Relaxed structures from a DFT study of the Σ11 (110) twist grain boundary in fcc Al

They can include metastable forms and reference structures, such as a clean host or a free molecule. Learned potentials proposed many of the starting structures, and made any amorphous part.

The cleaved cell (Al10), relaxed in r2SCAN:
10
Lattice="3.6133 -1.7033 0 1.2044 2.555 0 0 0 27.1232" pbc="T T F"
Al 2.414 0.429 7.298
Al 0.005 0.003 8.618
Al 2.414 0.429 10.063
Al 0.005 0.003 11.416
Al 2.414 0.429 12.848
Al 0.005 0.003 14.275
Al 2.414 0.429 15.707
Al 0.005 0.003 17.06
Al 2.414 0.429 18.505
Al 0.005 0.003 19.825
